Relaxed structures from a DFT study of these cases:
- Al on In's site with added H near the interface of amorphous HfO2 on amorphous In3GaZn2O8
- Al on In's site near the interface of amorphous HfO2 on amorphous In3GaZn2O8

They can include metastable forms and reference structures, such as a clean host or a free molecule. Learned potentials proposed many of the starting structures, and made any amorphous part.

A periodic cell (AlGa10HHf40In29O160Zn20, charge +1), relaxed in r2SCAN:
261
Lattice="11 0 0 0 11 0 0 0 26.6804" pbc="T T T"
In 1.726 9.243 0.276
O 4.355 5.74 0.351
O 5.067 0.012 0.529
Ga 0.841 4.069 0.753
O 3.478 8.259 0.754
O 10.517 5.39 0.941
In 9.65 1.822 0.97
Zn 5.06 1.878 1.081
O 0.414 7.779 1.159
Zn 6.921 7.402 1.436
O 7.006 5.304 1.458
O 7.416 9.652 1.495
O 8.866 7.343 1.662
In 9.611 9.401 1.816
O 0.571 2.605 1.923
O 0.693 10.215 1.924
In 1.881 0.955 1.957
O 1.958 5.036 1.99
In 4.867 9.508 1.969
In 3.673 6.51 2.133
Zn 7.206 0.436 2.238
O 3.566 2.154 2.412
In 8.885 5.253 2.356
Ga 0.745 6.431 2.416
O 9.219 0.416 2.503
O 6.427 2.293 2.502
Zn 5.893 4.127 2.454
O 5.406 7.61 2.785
O 9.145 3.212 2.865
O 3.117 10.41 2.943
Zn 3.01 3.782 3.275
O 2.12 7.308 3.336
O 4.593 5.02 3.518
O 5.77 10.736 3.544
O 10.544 5.865 3.701
In 1.542 9.235 3.712
Zn 4.207 0.857 3.848
O 10.267 9.115 3.934
Zn 7.699 2.419 3.984
In 10.957 3.47 4.057
O 0.621 1.375 4.307
O 7.953 5.625 4.299
In 9.937 0.166 4.536
In 5.838 6.585 4.673
In 9.25 7.39 4.651
O 1.877 3.935 4.815
O 7.308 8.128 4.922
O 7.986 0.696 4.979
In 6.601 9.971 5.327
O 3.418 1.43 5.46
O 7.079 3.115 5.712
O 3.947 6.97 5.701
O 1.833 9.195 5.763
O 9.903 3.656 5.857
Ga 8.145 4.64 5.914
In 2.722 5.308 6.103
In 1.448 1.487 6.251
O 4.695 9.815 6.345
O 6.397 5.535 6.401
Ga 3.377 8.502 6.543
O 10.669 0.094 6.556
O 10.04 7.734 6.56
H 0.436 6.408 6.814
Ga 4.133 0.507 6.886
Zn 5.503 3.628 6.895
In 7.56 1.421 6.986
Zn 0.311 9.209 6.951
O 7.464 10.342 7.222
O 1.079 5.848 7.289
O 5.504 1.605 7.396
O 3.819 4.318 7.497
O 8.95 5.165 7.54
Al 10.225 3.703 7.744
O 2.588 0.484 7.886
O 0.74 2.645 7.873
Ga 9.145 6.958 7.958
O 9.05 2.32 8.076
Zn 6.275 6.099 8.191
O 2.902 8.175 8.301
In 10.19 0.462 8.577
O 7.55 7.52 8.718
O 6.297 4.092 8.809
O 0.455 9.717 8.856
Zn 1.514 6.84 9.015
In 6.966 9.634 9.081
Zn 2.005 2.056 9.327
O 10.434 6.981 9.282
Zn 5.374 1.325 9.413
In 2.621 9.883 9.5
In 4.286 4.473 9.585
O 4.923 10.405 9.577
O 7.259 1.219 9.672
O 10.043 4.169 9.66
O 8.998 9.996 9.741
O 3.93 2.456 9.846
In 7.957 3.362 9.783
O 5.263 6.447 9.843
O 2.629 5.684 10.207
Ga 10.487 8.764 10.275
O 10.392 1.18 10.482
O 2.241 0.507 10.707
Ga 9.805 5.856 10.721
O 1.305 8.027 10.721
In 7.012 7.043 11.032
O 8.015 5.226 11.13
In 3.751 7.227 11.123
O 6.588 9.071 11.127
O 1.626 2.997 11.151
In 8.477 0.557 11.251
O 9.151 7.63 11.318
In 10.585 3.014 11.552
O 3.502 9.193 11.59
Ga 5.122 10.138 11.57
Zn 0.727 0.374 11.848
O 8.477 2.679 11.764
In 3.527 1.925 11.893
O 4.04 4.097 12.046
In 2.005 4.814 12.088
O 10.834 5.195 12.132
O 10.774 9.686 12.076
O 5.412 0.903 12.204
O 5.391 6.769 12.539
In 1.338 8.361 12.795
Zn 8.045 4.2 12.911
O 8.025 10.666 13.025
O 10.802 1.515 13.139
In 9.118 8.778 13.1
O 2.595 6.606 13.155
Ga 4.959 5.105 13.254
O 2.596 1.002 13.544
O 5.196 9.859 13.663
O 6.378 4.098 13.779
O 10.704 7.484 13.85
O 1.226 3.939 13.936
O 7.709 7.664 14.043
Zn 5.861 8.052 13.996
Hf 6.35 0.427 14.222
Zn 3.367 10.382 14.332
O 9.185 4.587 14.411
Hf 10.958 5.579 14.379
Zn 9.784 0.73 14.693
Hf 1.183 2.043 14.681
O 2.236 8.773 14.673
O 4.3 5.3 14.99
O 5.188 1.933 15.087
O 8.075 0.449 15.384
Hf 3.131 6.999 15.356
O 0.485 10.949 15.371
Zn 8.272 6.712 15.57
O 10.437 2.44 15.658
O 4.892 7.983 15.677
Hf 5.807 3.902 15.765
O 1.475 5.92 15.823
O 2.454 2.386 16.223
O 5.856 10.768 16.176
O 9.991 5.952 16.251
O 3.112 10.726 16.284
O 7.473 2.809 16.372
Hf 9.246 3.865 16.441
O 6.933 5.456 16.385
Hf 1.359 9.745 16.674
Hf 4.336 1.212 16.851
O 7.641 7.954 17.041
Hf 5.811 8.944 17.21
Hf 7.786 0.924 17.319
O 4.655 3.413 17.343
O 2.5 7.831 17.281
O 10.799 8.294 17.373
O 0.134 4.122 17.596
Hf 0.645 6.423 17.659
O 9.479 10.693 17.659
Hf 2.016 3.323 17.914
O 9.238 2.092 18.241
O 8.619 4.658 18.223
O 5.943 1.282 18.316
Hf 9.041 8.814 18.337
Hf 7.067 6.028 18.355
O 5.305 7.395 18.432
O 4.489 9.912 18.529
O 7.225 10.034 18.526
O 1.289 10.679 18.473
O 3.359 1.887 18.677
O 2.185 5.191 18.719
O 0.89 2.144 19.126
Hf 10.482 0.572 19.231
Hf 5.236 3.003 19.445
Hf 10.047 3.689 19.439
O 5.976 4.821 19.358
Hf 3.602 8.156 19.377
O 10.678 5.882 19.509
O 8.338 7.198 19.494
O 1.489 7.727 19.745
O 10.014 9.49 19.999
Hf 5.906 10.709 20.046
Hf 2.501 0.675 20.093
O 6.825 2.435 20.509
Hf 1.527 5.786 20.646
O 4.516 1.042 20.733
O 9.82 1.95 20.708
O 3.625 6.586 20.666
O 2.717 9.711 20.744
O 8.719 4.51 20.752
O 5.086 9.045 20.916
O 0.634 0.19 21.008
O 0.49 3.996 21.042
O 4.287 3.69 21.147
Hf 9.293 6.36 21.146
Hf 0.703 9.079 21.2
O 7.333 10.666 21.402
O 2.299 1.925 21.723
O 0.102 6.986 21.891
Hf 7.487 3.477 21.998
Hf 0.315 2.147 22.081
O 8.026 7.621 22.105
Hf 4.402 5.492 22.219
O 6.417 5.2 22.4
O 2.262 5.637 22.545
Hf 3.909 9.131 22.597
Hf 4.151 2.148 22.656
Hf 8.206 9.533 22.682
O 1.964 8.564 22.836
O 10.221 9.406 22.81
O 4.204 0.028 23.126
O 8.868 5.386 23.107
O 6.192 2.356 23.267
O 8.898 2.613 23.288
O 4.804 7.366 23.288
O 4.039 4.054 23.634
O 0.602 0.67 23.733
O 0.439 3.25 23.82
Hf 7.267 6.588 23.817
Hf 1.357 6.864 23.835
O 7.277 8.65 24.286
O 8.617 10.919 24.284
Hf 9.73 4.205 24.548
O 3.213 1.831 24.565
Hf 7.526 1.712 24.696
Hf 10.513 10.248 24.703
O 6.139 0.192 24.944
O 10.938 5.908 24.928
O 3.745 9.196 24.877
O 5.764 5.795 25.017
O 2.809 6.301 25.071
Hf 4.131 0.117 25.267
Hf 1.177 1.897 25.267
O 0.584 8.497 25.262
O 8.051 3.517 25.505
O 8.405 6.283 25.531
Hf 3.868 4.317 25.605
Hf 4.493 7.38 25.604
Hf 7.289 9.889 26.088
O 10.853 0.568 26.215
O 10.602 3.127 26.209
O 2.179 3.503 26.292
Zn 6.772 4.696 26.323
O 9.296 9.145 26.252
O 5.305 3.153 26.362
Hf 10.045 7.11 26.373
O 2.389 0.3 26.521
O 6.043 8.293 26.58
O 7.934 0.968 26.674

A periodic cell (AlGa10HHf40In29O160Zn20, charge +1), relaxed in r2SCAN:
261
Lattice="11 0 0 0 11 0 0 0 26.6804" pbc="T T T"
O 4.354 5.747 0.342
In 1.721 9.248 0.265
O 5.062 0.016 0.522
Ga 0.836 4.076 0.746
O 3.475 8.267 0.741
O 10.508 5.393 0.932
In 9.643 1.828 0.962
Zn 5.053 1.88 1.078
O 0.41 7.783 1.145
O 7.008 5.31 1.449
Zn 6.911 7.404 1.433
O 7.406 9.657 1.488
O 8.858 7.345 1.636
In 9.6 9.401 1.802
In 1.875 0.961 1.949
O 0.567 2.614 1.922
O 0.682 10.224 1.905
O 1.953 5.049 1.976
In 4.86 9.514 1.964
In 3.663 6.519 2.12
Zn 7.199 0.44 2.235
O 3.559 2.16 2.412
Zn 5.893 4.128 2.434
In 8.882 5.258 2.358
Ga 0.736 6.44 2.408
O 9.211 0.419 2.491
O 6.42 2.293 2.501
O 5.392 7.615 2.782
O 9.138 3.211 2.862
O 3.108 10.416 2.93
Zn 3.01 3.801 3.257
O 2.111 7.324 3.32
O 4.596 5.025 3.498
O 5.762 10.739 3.54
O 10.532 5.882 3.688
In 1.52 9.246 3.689
Zn 4.198 0.86 3.842
O 10.25 9.112 3.909
Zn 7.688 2.423 3.987
In 10.956 3.45 4.05
O 0.625 1.356 4.297
O 7.944 5.62 4.303
In 9.922 0.158 4.522
In 5.814 6.571 4.667
In 9.242 7.39 4.658
O 1.869 3.964 4.788
O 7.284 8.116 4.905
O 7.981 0.701 4.978
In 6.601 9.967 5.316
O 3.419 1.398 5.472
O 7.088 3.115 5.722
O 3.862 6.931 5.694
O 1.81 9.253 5.742
O 9.93 3.689 5.849
Ga 8.152 4.637 5.916
In 2.663 5.279 6.135
In 1.453 1.361 6.248
O 4.688 9.768 6.337
O 6.362 5.528 6.396
O 10.646 0.078 6.54
Ga 3.331 8.496 6.505
O 9.975 7.819 6.553
Ga 4.163 0.472 6.888
Zn 5.495 3.626 6.902
In 7.587 1.427 7.004
Zn 0.293 9.198 6.961
O 7.439 10.348 7.207
O 5.512 1.6 7.384
O 3.791 4.296 7.522
O 8.937 5.182 7.54
O 1.021 5.184 7.631
Al 10.321 3.796 7.718
O 2.625 0.412 7.894
O 0.726 2.488 7.911
Ga 9.171 6.968 7.937
O 9.082 2.387 8.054
H 1.533 4.527 8.135
Zn 6.296 6.101 8.188
O 2.789 8.105 8.235
In 10.257 0.553 8.564
O 7.57 7.513 8.726
O 6.305 4.1 8.806
O 0.465 9.755 8.853
Zn 1.47 6.807 9.038
In 6.998 9.624 9.068
Zn 2.054 1.968 9.337
O 10.463 7.006 9.261
Zn 5.394 1.304 9.401
In 2.615 9.82 9.508
O 7.283 1.241 9.629
In 4.32 4.461 9.611
O 4.945 10.377 9.561
In 8.001 3.388 9.742
O 10.088 4.197 9.662
O 9.016 10.028 9.718
O 3.954 2.437 9.848
O 5.266 6.451 9.84
O 2.633 5.667 10.211
Ga 10.489 8.804 10.258
O 10.409 1.186 10.499
O 2.271 0.469 10.718
Ga 9.829 5.872 10.715
O 1.327 8.055 10.71
In 7.028 7.047 11.015
O 8.039 5.238 11.117
In 3.761 7.199 11.149
O 6.627 9.077 11.13
In 8.48 0.572 11.225
O 1.65 2.978 11.151
O 9.178 7.643 11.297
In 10.601 3.023 11.546
O 3.535 9.173 11.575
Ga 5.145 10.127 11.553
O 8.489 2.693 11.735
Zn 0.745 0.382 11.854
In 3.549 1.91 11.895
O 4.068 4.095 12.034
In 2.024 4.793 12.098
O 10.858 5.206 12.128
O 10.785 9.695 12.072
O 5.436 0.895 12.186
O 5.417 6.763 12.539
In 1.339 8.36 12.79
Zn 8.06 4.201 12.893
O 8.045 10.689 13.013
O 10.814 1.526 13.139
O 2.61 6.605 13.14
In 9.124 8.791 13.083
Ga 4.985 5.1 13.251
O 2.61 1 13.544
O 5.21 9.86 13.655
O 6.399 4.089 13.773
O 10.709 7.487 13.842
O 1.237 3.937 13.937
O 7.726 7.675 14.036
Zn 5.876 8.054 13.991
Hf 6.363 0.427 14.213
Zn 3.383 10.377 14.329
O 9.199 4.583 14.398
Hf 10.967 5.582 14.371
Zn 9.789 0.731 14.679
Hf 1.191 2.038 14.681
O 2.249 8.77 14.661
O 4.312 5.298 14.98
O 5.196 1.932 15.076
O 8.085 0.44 15.38
Hf 3.143 7 15.35
O 0.493 10.948 15.362
Zn 8.283 6.718 15.562
O 10.444 2.436 15.657
O 4.903 7.983 15.669
Hf 5.82 3.899 15.759
O 1.484 5.923 15.813
O 2.464 2.388 16.219
O 9.998 5.954 16.241
O 5.863 10.77 16.169
O 3.119 10.726 16.278
O 7.484 2.805 16.362
Hf 9.254 3.865 16.43
O 6.945 5.457 16.372
Hf 1.366 9.747 16.669
Hf 4.345 1.213 16.844
O 7.648 7.955 17.034
Hf 5.818 8.946 17.204
Hf 7.794 0.922 17.313
O 4.669 3.41 17.335
O 2.508 7.833 17.272
O 10.807 8.295 17.365
O 0.141 4.123 17.587
Hf 0.652 6.424 17.651
O 9.487 10.693 17.652
Hf 2.021 3.324 17.909
O 9.243 2.091 18.237
O 8.626 4.658 18.212
O 5.95 1.282 18.31
Hf 7.074 6.028 18.344
Hf 9.049 8.815 18.329
O 5.311 7.396 18.424
O 4.496 9.914 18.522
O 7.232 10.034 18.519
O 1.295 10.681 18.465
O 3.366 1.889 18.671
O 2.191 5.193 18.711
O 0.895 2.145 19.119
Hf 10.487 0.574 19.226
O 5.982 4.823 19.347
Hf 5.243 3.004 19.439
Hf 10.052 3.69 19.431
Hf 3.609 8.158 19.371
O 10.683 5.885 19.499
O 8.343 7.199 19.485
O 1.495 7.729 19.737
O 10.019 9.491 19.992
Hf 5.911 10.712 20.038
Hf 2.506 0.678 20.087
O 6.83 2.438 20.503
Hf 1.531 5.789 20.638
O 4.521 1.045 20.726
O 9.826 1.952 20.702
O 8.721 4.512 20.739
O 3.629 6.587 20.658
O 2.722 9.714 20.736
O 5.09 9.047 20.909
O 0.639 0.192 21.001
O 0.493 4 21.033
O 4.29 3.694 21.139
Hf 9.296 6.361 21.138
Hf 0.707 9.081 21.193
O 7.339 10.669 21.392
O 2.302 1.929 21.715
O 0.105 6.988 21.882
Hf 7.492 3.482 21.992
Hf 0.319 2.151 22.076
O 8.03 7.623 22.096
Hf 4.403 5.495 22.214
O 6.417 5.204 22.39
O 2.263 5.641 22.538
Hf 4.153 2.153 22.65
Hf 3.911 9.136 22.59
Hf 8.208 9.534 22.673
O 1.966 8.566 22.827
O 10.223 9.409 22.8
O 4.202 0.033 23.118
O 8.867 5.383 23.094
O 6.193 2.36 23.259
O 8.9 2.616 23.281
O 4.806 7.37 23.279
O 4.039 4.057 23.628
O 0.604 0.675 23.725
O 0.439 3.255 23.814
Hf 7.265 6.591 23.806
Hf 1.356 6.867 23.827
O 7.276 8.652 24.276
O 8.616 10.921 24.272
Hf 9.728 4.209 24.542
O 3.215 1.836 24.559
Hf 7.527 1.714 24.686
Hf 10.512 10.252 24.694
O 6.137 0.195 24.935
O 10.937 5.911 24.92
O 3.745 9.2 24.866
O 5.763 5.797 25.007
O 2.808 6.305 25.062
Hf 4.129 0.121 25.26
Hf 1.177 1.901 25.261
O 0.582 8.502 25.25
O 8.049 3.517 25.498
O 8.405 6.277 25.515
Hf 3.865 4.321 25.599
Hf 4.492 7.384 25.594
Hf 7.285 9.892 26.079
O 10.849 0.574 26.205
O 10.601 3.13 26.203
O 9.291 9.149 26.239
O 2.177 3.506 26.289
Zn 6.774 4.702 26.313
O 5.301 3.161 26.366
Hf 10.038 7.112 26.365
O 2.385 0.307 26.511
O 6.042 8.294 26.57
O 7.931 0.97 26.663

A periodic cell (AlGa10HHf40In29O160Zn20, net moment 1 μB), relaxed in r2SCAN:
261
Lattice="11 0 0 0 11 0 0 0 26.6804" pbc="T T T"
O 4.346 5.722 0.33
In 1.727 9.233 0.27
O 5.071 10.986 0.501
Ga 0.832 4.058 0.738
O 3.482 8.244 0.731
O 10.503 5.371 0.91
In 9.636 1.813 0.958
Zn 5.063 1.856 1.069
O 0.426 7.748 1.129
O 6.997 5.288 1.442
Zn 6.917 7.388 1.419
O 7.411 9.643 1.477
O 8.866 7.329 1.61
In 9.61 9.384 1.807
O 0.557 2.59 1.891
O 0.692 10.189 1.906
In 1.86 0.942 1.98
O 1.953 5.018 1.977
In 4.859 9.497 1.964
In 3.676 6.489 2.121
Zn 7.212 0.404 2.279
In 8.881 5.245 2.338
O 3.562 2.14 2.393
Ga 0.75 6.42 2.406
O 9.22 0.399 2.485
O 6.424 2.268 2.487
Zn 5.901 4.107 2.465
O 9.137 3.199 2.837
O 5.409 7.596 2.761
O 3.116 10.396 2.935
Zn 3.009 3.764 3.275
O 2.127 7.296 3.322
O 4.589 5.006 3.509
O 5.766 10.711 3.542
O 10.544 5.846 3.681
In 1.546 9.221 3.724
Zn 4.215 0.852 3.832
O 10.273 9.092 3.918
Zn 7.704 2.413 3.97
In 10.948 3.462 4.041
O 0.635 1.361 4.273
O 7.95 5.611 4.281
In 9.948 0.149 4.528
In 5.839 6.575 4.663
In 9.255 7.378 4.657
O 1.873 3.901 4.82
O 7.309 8.112 4.919
O 7.99 0.685 4.96
In 6.608 9.956 5.334
O 3.431 1.427 5.445
O 7.076 3.108 5.695
O 3.958 6.958 5.706
O 9.899 3.646 5.849
O 1.849 9.167 5.777
Ga 8.146 4.633 5.903
In 2.722 5.297 6.09
In 1.456 1.523 6.228
O 6.404 5.524 6.394
O 4.707 9.805 6.368
O 10.691 0.105 6.55
O 10.047 7.74 6.565
Ga 3.394 8.485 6.56
H 0.444 6.418 6.807
Ga 4.137 0.505 6.872
Zn 5.502 3.624 6.881
Zn 0.319 9.216 6.946
In 7.569 1.421 6.962
O 7.49 10.342 7.224
O 1.084 5.854 7.281
O 5.511 1.6 7.393
O 3.815 4.304 7.489
O 8.956 5.164 7.532
Al 10.224 3.703 7.736
O 2.594 0.501 7.88
O 0.748 2.668 7.865
Ga 9.148 6.956 7.954
O 9.048 2.32 8.077
Zn 6.281 6.098 8.179
O 2.929 8.164 8.331
In 10.186 0.453 8.566
O 7.553 7.517 8.723
O 6.298 4.09 8.805
O 0.467 9.711 8.86
Zn 1.512 6.835 9.006
In 6.971 9.637 9.079
Zn 2.008 2.066 9.313
O 10.435 6.977 9.283
Zn 5.377 1.326 9.398
In 2.629 9.905 9.478
In 4.288 4.47 9.568
O 4.919 10.406 9.586
O 7.257 1.209 9.681
O 10.041 4.169 9.662
O 9.006 9.987 9.747
O 3.934 2.455 9.848
In 7.955 3.354 9.777
O 5.264 6.445 9.83
O 2.63 5.677 10.201
Ga 10.495 8.755 10.274
O 10.394 1.176 10.473
O 2.244 0.512 10.704
Ga 9.804 5.852 10.719
O 1.304 8.002 10.732
In 7.009 7.041 11.018
O 1.626 2.999 11.15
O 8.012 5.223 11.131
In 3.744 7.247 11.072
O 6.586 9.07 11.13
In 8.483 0.551 11.248
O 9.151 7.624 11.318
In 10.586 3.013 11.537
O 3.494 9.197 11.606
Ga 5.119 10.139 11.566
Zn 0.725 0.368 11.833
O 8.48 2.674 11.765
In 3.527 1.924 11.889
O 4.034 4.089 12.053
In 2.007 4.818 12.082
O 10.835 5.195 12.134
O 10.777 9.682 12.077
O 5.413 0.901 12.215
O 5.37 6.771 12.524
In 1.343 8.36 12.796
Zn 8.048 4.2 12.903
O 8.031 10.665 13.027
O 10.805 1.511 13.13
In 9.116 8.772 13.094
Ga 4.957 5.108 13.243
O 2.573 6.596 13.185
O 2.599 1.001 13.544
O 5.197 9.855 13.665
O 6.38 4.106 13.773
O 1.226 3.935 13.935
O 10.703 7.487 13.857
O 7.703 7.659 14.037
Zn 5.854 8.044 13.979
Hf 6.35 0.422 14.21
Zn 3.367 10.376 14.322
O 9.187 4.59 14.406
Hf 10.965 5.58 14.373
Zn 9.781 0.722 14.675
Hf 1.181 2.041 14.668
O 2.233 8.773 14.681
O 4.301 5.294 14.986
O 5.191 1.932 15.081
Hf 3.128 6.987 15.344
O 8.074 0.45 15.379
O 0.479 10.942 15.364
O 10.432 2.431 15.648
Zn 8.274 6.703 15.557
O 4.889 7.975 15.666
Hf 5.806 3.899 15.754
O 1.477 5.909 15.828
O 2.452 2.382 16.213
O 9.993 5.95 16.247
O 5.855 10.765 16.169
O 3.111 10.725 16.277
O 7.473 2.808 16.364
Hf 9.248 3.861 16.428
O 6.932 5.454 16.374
Hf 1.359 9.739 16.658
Hf 4.336 1.209 16.84
O 7.64 7.948 17.029
Hf 5.808 8.937 17.195
Hf 7.784 0.92 17.31
O 4.652 3.409 17.334
O 2.501 7.825 17.281
O 10.799 8.291 17.363
O 0.134 4.112 17.586
O 9.476 10.687 17.648
Hf 0.645 6.421 17.656
Hf 2.016 3.317 17.903
O 9.237 2.084 18.232
O 8.618 4.651 18.209
O 5.941 1.276 18.306
Hf 7.068 6.022 18.342
Hf 9.039 8.809 18.324
O 5.305 7.389 18.42
O 4.487 9.903 18.516
O 7.223 10.027 18.514
O 1.288 10.671 18.461
O 3.358 1.88 18.666
O 2.185 5.183 18.71
O 0.89 2.135 19.112
Hf 10.483 0.564 19.22
O 5.972 4.819 19.343
Hf 5.235 2.999 19.435
Hf 10.046 3.679 19.427
Hf 3.595 8.147 19.358
O 10.675 5.872 19.497
O 8.341 7.191 19.48
O 1.481 7.716 19.73
O 10.011 9.484 19.986
Hf 5.903 10.7 20.034
Hf 2.5 0.667 20.08
O 6.826 2.437 20.494
Hf 1.524 5.776 20.637
O 4.516 1.036 20.718
O 9.822 1.94 20.695
O 8.714 4.501 20.73
O 3.621 6.582 20.651
O 2.716 9.7 20.725
O 5.087 9.039 20.904
O 0.634 0.179 20.995
O 0.487 3.988 21.028
O 4.279 3.685 21.129
Hf 9.291 6.348 21.137
Hf 0.7 9.07 21.188
O 7.335 10.66 21.383
O 2.295 1.917 21.707
O 0.1 6.975 21.876
Hf 7.488 3.474 21.99
Hf 0.312 2.136 22.076
O 8.026 7.611 22.087
Hf 4.398 5.487 22.207
O 6.412 5.193 22.381
O 2.259 5.63 22.531
Hf 4.148 2.141 22.644
Hf 3.909 9.121 22.585
Hf 8.208 9.524 22.663
O 1.964 8.555 22.817
O 10.224 9.393 22.791
O 4.192 0.02 23.106
O 8.861 5.369 23.081
O 6.188 2.347 23.242
O 8.901 2.602 23.268
O 4.807 7.355 23.267
O 4.036 4.046 23.616
O 0.599 0.662 23.717
O 0.44 3.242 23.803
Hf 7.262 6.581 23.805
Hf 1.354 6.857 23.826
O 7.277 8.644 24.262
O 8.619 10.911 24.253
O 3.213 1.825 24.549
Hf 9.728 4.195 24.535
Hf 7.524 1.698 24.676
Hf 10.509 10.235 24.693
O 6.135 0.18 24.913
O 10.935 5.897 24.904
O 3.752 9.183 24.853
O 5.761 5.78 25
O 2.808 6.292 25.048
O 0.585 8.487 25.242
Hf 4.126 0.106 25.254
Hf 1.173 1.881 25.262
O 8.037 3.511 25.473
O 8.407 6.267 25.499
Hf 3.864 4.298 25.589
Hf 4.492 7.367 25.595
Hf 7.282 9.885 26.076
O 10.848 0.551 26.197
O 10.591 3.108 26.181
O 9.29 9.135 26.224
O 5.297 3.126 26.335
O 2.166 3.501 26.267
Zn 6.758 4.674 26.314
Hf 10.04 7.101 26.357
O 2.386 0.293 26.499
O 6.054 8.271 26.547
O 7.934 0.957 26.635
